Relaxed surfaces of NbCu2LiS4 (I-4)

Miller indices refer to the conventional cell with roughly a = 5.5 Å, c = 11.1 Å. A slab's termination, or an adsorbate's site, needn't be the most stable one. Unless it was free, the lattice is the bulk crystal's, which may come from another functional.

A (001) slab (12 Cu, 6 Li, 6 Nb and 24 S atoms), relaxed in r2SCAN with the first 18 atoms held:
48
Lattice="7.8302 0 0 0 7.8302 0 0 0 31.8675" pbc="T T F"
Li 5.873 1.958 13.086
Li 1.958 5.873 13.086
S 7.803 1.918 14.66
S 3.942 1.997 14.66
S 3.888 5.833 14.66
S 0.027 5.912 14.66
Nb 0 0 15.934
Cu 1.958 1.958 15.89
Nb 3.915 3.915 15.934
Cu 5.873 5.873 15.89
Cu 5.873 1.958 15.977
Cu 1.958 5.873 15.977
S 1.918 0.027 17.207
S 1.997 3.888 17.207
S 5.833 3.942 17.207
S 5.912 7.803 17.207
Li 1.958 1.958 18.782
Li 5.873 5.873 18.782
Li 5.873 5.873 7.693
S 3.918 1.894 8.955
S 7.827 2.022 8.955
S 3.95 5.887 8.986
S 7.795 5.858 8.986
Nb 3.921 0.016 10.245
Cu 1.958 1.958 10.195
Cu 5.873 1.958 10.213
Nb 7.825 3.899 10.245
Cu 1.958 5.873 10.209
Cu 5.873 5.873 10.375
S 1.933 3.93 11.486
S 1.982 7.815 11.486
S 5.816 0.028 11.558
S 5.929 3.887 11.558
S 3.887 1.901 20.311
S 0.028 2.014 20.311
S 7.816 5.848 20.383
S 3.929 5.897 20.383
Cu 5.873 1.958 21.494
Nb 3.899 0.006 21.624
Nb 0.016 3.909 21.624
Cu 1.958 1.958 21.655
Cu 1.958 5.873 21.675
Cu 5.873 5.873 21.66
S 2.021 0.003 22.914
S 5.859 0.035 22.882
S 1.894 3.912 22.914
S 5.887 3.88 22.882
Li 5.873 1.958 24.175

A (001) slab (6 Cu, 3 Li, 3 Nb and 12 S atoms), relaxed in r2SCAN with the first 8 atoms held:
24
Lattice="5.5368 0 0 0 5.5368 0 0 0 30.2932" pbc="T T F"
S 4.144 1.431 13.086
S 1.393 4.106 13.086
Cu 2.768 0 14.316
Cu 0 2.768 14.403
Nb 2.768 2.768 14.359
S 1.431 1.393 15.633
S 4.106 4.144 15.633
Li 2.768 0 17.207
S 4.187 1.328 7.438
S 1.35 4.209 7.438
Cu 0 2.768 8.607
Nb 0 0 8.715
Cu 2.768 0 8.657
S 1.376 1.387 9.957
S 4.161 4.149 9.957
Li 0 2.768 11.401
S 4.163 1.329 18.913
S 1.374 4.208 18.913
Cu 0 2.768 20.093
Nb 0 0 20.19
Cu 2.768 0 20.211
S 1.367 1.369 21.503
S 4.169 4.167 21.503
Li 0 2.768 22.69

A (105) slab (10 Cu, 5 Li, 5 Nb and 20 S atoms), relaxed in r2SCAN with the first 18 atoms held:
40
Lattice="5.5368 0 0 -2.7684 14.968 0 0 0 26.5956" pbc="T T F"
Cu 0 14.166 11.158
Nb 2.768 14.183 11.198
S -1.431 9.85 11.604
Li 2.768 5.419 11.725
S 4.161 0.936 11.867
Cu 2.768 11.639 12.292
S 1.431 7.306 12.651
S -1.393 13.431 12.885
Cu 0 9.046 13.265
Nb 2.768 9.062 13.305
S 4.106 4.73 13.711
Li 2.768 0.298 13.832
S 1.393 10.784 13.974
Cu 2.768 6.519 14.399
S 1.431 2.186 14.758
S -1.393 8.31 14.992
Cu 0 3.926 15.372
Nb 2.768 3.942 15.412
S 1.303 4.657 7.356
Li 1.736 2.164 7.936
S 4.119 2.527 8.532
Nb -0.115 4.363 9.105
Cu 2.667 4.285 9.163
S 1.33 0.034 9.516
S 4.015 6.073 9.682
Cu -0.034 1.823 10.236
S 1.437 12.425 10.506
Li 0.819 10.136 10.783
S 1.21 3.658 10.886
Li -0.653 10.711 15.437
S 1.296 14.49 15.883
S 1.403 5.665 16.07
Cu 2.776 1.4 16.498
S 4.135 3.192 17.077
S -1.466 11.958 17.25
Nb -0.062 13.866 17.634
Cu 2.705 13.875 17.658
S 1.371 0.632 18.189
Cu 0.003 11.613 18.856
S 1.324 13.265 19.419

A (103) slab (8 Cu, 4 Li, 4 Nb and 16 S atoms), relaxed in r2SCAN with the first 13 atoms held:
32
Lattice="5.5368 0 0 -2.7684 10.0706 0 0 0 27.8095" pbc="T T F"
Li 2.768 8.054 11.567
S 4.199 0.022 12.077
Nb 0 1.877 12.35
Cu 2.768 1.852 12.314
S 4.161 3.7 12.644
S -1.431 7.795 13.653
Cu 2.768 9.689 13.952
S 1.375 1.494 14.157
Li 2.768 3.488 14.698
S 1.431 5.527 15.209
Cu 0 7.357 15.445
Nb 2.768 7.381 15.481
S 1.393 9.205 15.775
S 1.325 6.4 7.482
Li 1.767 4.068 8.45
S 4.144 4.545 9.06
Cu 2.687 6.385 9.326
Nb -0.095 6.463 9.252
S -1.506 8.243 9.467
S 1.333 2.313 10.539
Cu -0.006 4.214 10.869
S 1.23 6.142 11.15
Li 1.973 0.085 16.102
S 4.131 3.247 16.758
Cu 2.767 5.143 17.093
S -1.405 7.039 17.278
S 1.383 0.912 18.273
Cu 0.012 2.798 18.574
Nb 2.772 2.819 18.566
S 1.425 4.613 18.919
Cu 2.893 0.603 19.847
S 4.165 2.312 20.373
